Relaxed surfaces of FeCo2P3 (Pnma)

Miller indices refer to the conventional cell with roughly a = 5.1 Å, b = 9.6 Å, c = 5.6 Å. A slab's termination, or an adsorbate's site, needn't be the most stable one. Unless it was free, the lattice is the bulk crystal's, which may come from another functional.

A (031) slab (24 Co, 12 Fe and 36 P atoms), relaxed in r2SCAN:
72
Lattice="4.9774 0 0 0 19.2576 0 0 0 21.6423" pbc="T T F"
P 4.059 3.082 7.221
P 3.415 6.237 7.227
P 4.093 9.494 7.189
P 3.407 12.711 7.221
P 4.051 15.866 7.227
P 3.373 19.123 7.189
Co 4.941 1.168 8.072
Fe 2.49 4.359 8.103
Co 4.966 7.606 8.077
Co 2.525 10.797 8.072
Fe 4.976 13.988 8.103
Co 2.5 17.235 8.077
Co 2.568 8.161 8.23
Co 4.898 17.79 8.23
Co 2.544 1.702 8.304
Fe 4.934 4.963 8.296
Co 4.922 11.331 8.304
Fe 2.532 14.591 8.296
P 0.9 3.05 8.785
P 1.593 6.273 8.818
P 0.945 9.465 8.823
P 1.589 12.679 8.785
P 0.896 15.901 8.818
P 1.543 19.094 8.823
P 3.449 4.791 9.94
P 4.017 14.42 9.94
P 4.027 1.543 9.98
P 4.017 7.992 9.965
P 3.439 11.172 9.98
P 3.449 17.621 9.965
Fe 2.445 0.216 10.841
Co 2.529 2.968 10.751
Co 0.044 3.397 10.834
Co 4.933 6.155 10.808
Fe 2.533 9.337 10.802
Fe 0.044 9.844 10.841
Co 4.937 12.596 10.751
Co 2.445 13.026 10.834
Co 2.533 15.784 10.808
Fe 4.933 18.966 10.802
Co 2.448 6.585 10.891
Co 0.04 16.214 10.891
P 0.96 1.56 11.678
P 1.528 4.761 11.702
P 0.951 8.009 11.663
P 1.528 11.189 11.678
P 0.961 14.39 11.702
P 1.538 17.638 11.663
P 4.032 0.087 12.819
P 3.385 3.28 12.824
P 3.434 9.716 12.819
P 4.081 12.908 12.824
P 4.077 6.502 12.858
P 3.389 16.131 12.858
Fe 0.044 4.59 13.347
Co 2.434 7.85 13.339
Fe 2.445 14.218 13.347
Co 0.055 17.479 13.339
Co 2.41 1.391 13.412
Co 0.079 11.02 13.412
Fe 2.487 5.193 13.54
Fe 0.002 14.822 13.54
Co 0.011 1.946 13.566
Co 0.037 8.384 13.57
Co 2.478 11.575 13.566
Co 2.452 18.013 13.57
P 1.562 3.315 14.415
P 0.919 6.47 14.421
P 0.927 12.944 14.415
P 1.57 16.099 14.421
P 0.885 0.058 14.453
P 1.604 9.687 14.453

A (031) slab with CO2H added as an adsorbate (1 C, 24 Co, 12 Fe, 1 H, 2 O and 36 P atoms), relaxed in r2SCAN with the first 42 atoms held:
76
Lattice="4.9774 0 0 0 19.2576 0 0 0 21.6423" pbc="T T F"
P 4.093 9.494 5.939
P 3.373 19.123 5.939
P 4.059 3.082 5.971
P 3.415 6.237 5.977
P 3.407 12.711 5.971
P 4.051 15.866 5.977
Co 4.941 1.168 6.822
Co 4.966 7.606 6.827
Co 2.525 10.797 6.822
Co 2.5 17.235 6.827
Fe 2.49 4.359 6.853
Fe 4.976 13.988 6.853
Fe 4.934 4.963 7.046
Co 2.568 8.161 6.98
Fe 2.532 14.591 7.046
Co 4.898 17.79 6.98
Co 2.544 1.702 7.054
Co 4.922 11.331 7.054
P 0.9 3.05 7.535
P 1.589 12.679 7.535
P 1.593 6.273 7.568
P 0.945 9.465 7.573
P 0.896 15.901 7.568
P 1.543 19.094 7.573
P 4.027 1.543 8.73
P 3.449 4.791 8.69
P 4.017 7.992 8.715
P 3.439 11.172 8.73
P 4.017 14.42 8.69
P 3.449 17.621 8.715
Co 2.529 2.968 9.501
Co 4.937 12.596 9.501
Fe 2.445 0.216 9.591
Co 0.044 3.397 9.584
Co 4.933 6.155 9.558
Co 2.448 6.585 9.641
Fe 2.533 9.337 9.552
Fe 0.044 9.844 9.591
Co 2.445 13.026 9.584
Co 2.533 15.784 9.558
Co 0.04 16.214 9.641
Fe 4.933 18.966 9.552
P 0.962 1.554 10.423
P 0.954 8.003 10.402
P 1.527 11.188 10.426
P 1.537 17.635 10.414
P 1.543 4.77 10.499
P 0.958 14.388 10.453
P 4.019 0.049 11.556
P 3.361 3.255 11.595
P 4.048 6.448 11.591
P 3.415 9.714 11.572
P 4.075 12.899 11.571
P 3.38 16.111 11.607
Co 2.433 7.84 12.056
Fe 2.439 14.204 12.101
Co 0.049 17.449 12.086
Co 2.387 1.331 12.153
Co 0.07 11.015 12.165
Co 4.956 1.898 12.3
Co 0.026 8.389 12.285
Co 2.468 11.572 12.311
Fe 4.972 14.807 12.292
Co 2.444 17.983 12.331
Fe 4.938 4.561 12.411
Fe 2.442 5.143 12.446
P 0.861 0.009 13.205
P 1.574 3.144 13.196
P 0.909 6.576 13.172
P 1.588 9.685 13.202
P 0.916 12.931 13.166
P 1.565 16.075 13.178
C 4.314 4.767 14.227
O 3.156 5.203 14.364
H 0.876 4.206 15.176
O 4.952 4.521 15.365

A (031) slab with CO2H added as an adsorbate (1 C, 24 Co, 12 Fe, 1 H, 2 O and 36 P atoms), relaxed in r2SCAN with the first 42 atoms held:
76
Lattice="4.9774 0 0 0 19.2576 0 0 0 21.6423" pbc="T T F"
P 4.093 9.494 5.939
P 3.373 19.123 5.939
P 4.059 3.082 5.971
P 3.415 6.237 5.977
P 3.407 12.711 5.971
P 4.051 15.866 5.977
Co 4.941 1.168 6.822
Co 4.966 7.606 6.827
Co 2.525 10.797 6.822
Co 2.5 17.235 6.827
Fe 2.49 4.359 6.853
Fe 4.976 13.988 6.853
Fe 4.934 4.963 7.046
Co 2.568 8.161 6.98
Fe 2.532 14.591 7.046
Co 4.898 17.79 6.98
Co 2.544 1.702 7.054
Co 4.922 11.331 7.054
P 0.9 3.05 7.535
P 1.589 12.679 7.535
P 1.593 6.273 7.568
P 0.945 9.465 7.573
P 0.896 15.901 7.568
P 1.543 19.094 7.573
P 4.027 1.543 8.73
P 3.449 4.791 8.69
P 4.017 7.992 8.715
P 3.439 11.172 8.73
P 4.017 14.42 8.69
P 3.449 17.621 8.715
Co 2.529 2.968 9.501
Co 4.937 12.596 9.501
Fe 2.445 0.216 9.591
Co 0.044 3.397 9.584
Co 4.933 6.155 9.558
Co 2.448 6.585 9.641
Fe 2.533 9.337 9.552
Fe 0.044 9.844 9.591
Co 2.445 13.026 9.584
Co 2.533 15.784 9.558
Co 0.04 16.214 9.641
Fe 4.933 18.966 9.552
P 0.961 1.56 10.428
P 0.951 8.006 10.414
P 1.53 11.195 10.418
P 1.539 17.637 10.414
P 1.528 4.76 10.454
P 0.963 14.392 10.455
P 3.483 9.711 11.539
P 4.032 0.082 11.57
P 3.386 3.277 11.575
P 4.082 6.498 11.608
P 4.09 12.907 11.567
P 3.392 16.126 11.609
Fe 0.046 4.585 12.097
Co 2.436 7.859 12.079
Fe 2.452 14.213 12.095
Co 0.057 17.472 12.091
Co 2.411 1.389 12.163
Co 0.085 11.032 12.175
Co 0.012 1.941 12.317
Fe 2.489 5.196 12.294
Co 0.033 8.359 12.338
Co 2.484 11.566 12.312
Fe 0.007 14.814 12.3
Co 2.453 18.009 12.323
P 1.609 9.676 13.128
P 0.886 0.053 13.204
P 1.563 3.312 13.166
P 0.92 6.455 13.19
P 0.934 12.942 13.171
P 1.576 16.093 13.179
C 2.088 9.675 14.959
O 3.244 9.654 15.303
H 0.206 9.701 15.416
O 1.094 9.701 15.828

A (031) slab with CO2H added as an adsorbate (1 C, 24 Co, 12 Fe, 1 H, 2 O and 36 P atoms), relaxed in r2SCAN with the first 42 atoms held:
76
Lattice="4.9774 0 0 0 19.2576 0 0 0 21.6423" pbc="T T F"
P 4.093 9.494 5.939
P 3.373 19.123 5.939
P 4.059 3.082 5.971
P 3.415 6.237 5.977
P 3.407 12.711 5.971
P 4.051 15.866 5.977
Co 4.941 1.168 6.822
Co 4.966 7.606 6.827
Co 2.525 10.797 6.822
Co 2.5 17.235 6.827
Fe 2.49 4.359 6.853
Fe 4.976 13.988 6.853
Fe 4.934 4.963 7.046
Co 2.568 8.161 6.98
Fe 2.532 14.591 7.046
Co 4.898 17.79 6.98
Co 2.544 1.702 7.054
Co 4.922 11.331 7.054
P 0.9 3.05 7.535
P 1.589 12.679 7.535
P 1.593 6.273 7.568
P 0.945 9.465 7.573
P 0.896 15.901 7.568
P 1.543 19.094 7.573
P 4.027 1.543 8.73
P 3.449 4.791 8.69
P 4.017 7.992 8.715
P 3.439 11.172 8.73
P 4.017 14.42 8.69
P 3.449 17.621 8.715
Co 2.529 2.968 9.501
Co 4.937 12.596 9.501
Fe 2.445 0.216 9.591
Co 0.044 3.397 9.584
Co 4.933 6.155 9.558
Co 2.448 6.585 9.641
Fe 2.533 9.337 9.552
Fe 0.044 9.844 9.591
Co 2.445 13.026 9.584
Co 2.533 15.784 9.558
Co 0.04 16.214 9.641
Fe 4.933 18.966 9.552
P 0.955 1.556 10.422
P 0.952 8.004 10.408
P 1.526 11.187 10.428
P 1.535 17.637 10.415
P 1.544 4.77 10.497
P 0.96 14.388 10.454
P 3.432 3.265 11.54
P 4.028 0.069 11.56
P 4.044 6.469 11.594
P 3.413 9.706 11.572
P 4.075 12.9 11.573
P 3.386 16.123 11.608
Co 2.4 1.391 12.143
Fe 0.063 4.574 12.128
Co 2.418 7.827 12.088
Fe 2.442 14.213 12.101
Co 0.055 17.464 12.097
Co 0.067 11.01 12.168
Co 4.972 1.908 12.344
Co 0.018 8.382 12.302
Co 2.467 11.569 12.316
Fe 4.976 14.813 12.292
Co 2.448 18.01 12.326
Fe 2.493 5.117 12.446
P 1.534 3.233 13.084
P 0.86 6.492 13.148
P 0.877 0.027 13.226
P 1.586 9.68 13.206
P 0.918 12.935 13.167
P 1.569 16.088 13.176
O 3.106 5.139 14.463
O 1.941 3.237 14.786
C 2.701 4.231 15.18
H 2.964 4.177 16.24

A (031) slab with CO2H added as an adsorbate (1 C, 24 Co, 12 Fe, 1 H, 2 O and 36 P atoms), relaxed in r2SCAN with the first 42 atoms held:
76
Lattice="4.9774 0 0 0 19.2576 0 0 0 21.6423" pbc="T T F"
P 4.093 9.494 5.939
P 3.373 19.123 5.939
P 4.059 3.082 5.971
P 3.415 6.237 5.977
P 3.407 12.711 5.971
P 4.051 15.866 5.977
Co 4.941 1.168 6.822
Co 4.966 7.606 6.827
Co 2.525 10.797 6.822
Co 2.5 17.235 6.827
Fe 2.49 4.359 6.853
Fe 4.976 13.988 6.853
Fe 4.934 4.963 7.046
Co 2.568 8.161 6.98
Fe 2.532 14.591 7.046
Co 4.898 17.79 6.98
Co 2.544 1.702 7.054
Co 4.922 11.331 7.054
P 0.9 3.05 7.535
P 1.589 12.679 7.535
P 1.593 6.273 7.568
P 0.945 9.465 7.573
P 0.896 15.901 7.568
P 1.543 19.094 7.573
P 4.027 1.543 8.73
P 3.449 4.791 8.69
P 4.017 7.992 8.715
P 3.439 11.172 8.73
P 4.017 14.42 8.69
P 3.449 17.621 8.715
Co 2.529 2.968 9.501
Co 4.937 12.596 9.501
Fe 2.445 0.216 9.591
Co 0.044 3.397 9.584
Co 4.933 6.155 9.558
Co 2.448 6.585 9.641
Fe 2.533 9.337 9.552
Fe 0.044 9.844 9.591
Co 2.445 13.026 9.584
Co 2.533 15.784 9.558
Co 0.04 16.214 9.641
Fe 4.933 18.966 9.552
P 0.957 1.554 10.42
P 0.951 8.006 10.416
P 1.527 11.185 10.431
P 1.525 4.759 10.453
P 0.955 14.388 10.458
P 1.563 17.652 10.461
P 4.014 0.052 11.558
P 3.373 3.267 11.574
P 4.075 6.488 11.608
P 3.434 9.696 11.569
P 4.07 12.869 11.56
P 3.438 16.093 11.576
Fe 0.037 4.574 12.102
Co 2.431 7.834 12.096
Fe 2.429 14.199 12.098
Co 0.074 17.441 12.103
Co 2.396 1.358 12.153
Co 0.08 10.992 12.176
Co 4.971 1.935 12.298
Fe 2.481 5.178 12.293
Co 0.035 8.367 12.326
Co 2.478 11.559 12.325
Fe 4.958 14.757 12.337
Co 2.473 17.927 12.475
P 1.536 16.017 13.066
P 0.824 0.079 13.199
P 1.55 3.297 13.165
P 0.913 6.45 13.177
P 1.606 9.662 13.212
P 0.919 12.895 13.182
O 3.09 17.943 14.506
O 1.889 16.057 14.773
C 2.65 17.038 15.2
H 2.871 16.97 16.269
